Relaxed surfaces of Mn2PbFePd2Rh2 (Pmmn)

Miller indices refer to the conventional cell with roughly a = 4.4 Å, b = 6.2 Å, c = 9.0 Å. A slab's termination, or an adsorbate's site, needn't be the most stable one. Unless it was free, the lattice is the bulk crystal's, which may come from another functional.

A (001) slab (4 Fe, 8 Mn, 4 Pb, 8 Pd and 8 Rh atoms), relaxed in r2SCAN:
32
Lattice="4.4218 0 0 0 6.203 0 0 0 30.3081" pbc="T T F"
Pb 1.105 4.652 7.018
Mn 1.105 1.551 7.413
Pd 3.316 0.038 7.581
Pd 3.316 3.063 7.581
Rh 1.105 0.02 9.58
Rh 1.105 3.082 9.58
Mn 3.316 4.652 9.623
Fe 3.316 1.551 9.659
Fe 1.105 4.652 11.607
Mn 1.105 1.551 11.671
Rh 3.316 3.137 11.703
Rh 3.316 6.167 11.703
Pd 1.105 3.194 13.769
Pd 1.105 6.11 13.769
Mn 3.316 4.652 13.94
Pb 3.316 1.551 14.063
Pb 1.105 4.652 16.245
Mn 1.105 1.551 16.368
Pd 3.316 0.093 16.539
Pd 3.316 3.009 16.539
Rh 1.105 0.036 18.605
Rh 1.105 3.066 18.605
Mn 3.316 4.652 18.637
Fe 3.316 1.551 18.701
Fe 1.105 4.652 20.649
Mn 1.105 1.551 20.685
Rh 3.316 3.121 20.729
Rh 3.316 6.183 20.729
Pd 1.105 3.14 22.727
Pd 1.105 6.165 22.727
Mn 3.316 4.652 22.895
Pb 3.316 1.551 23.29
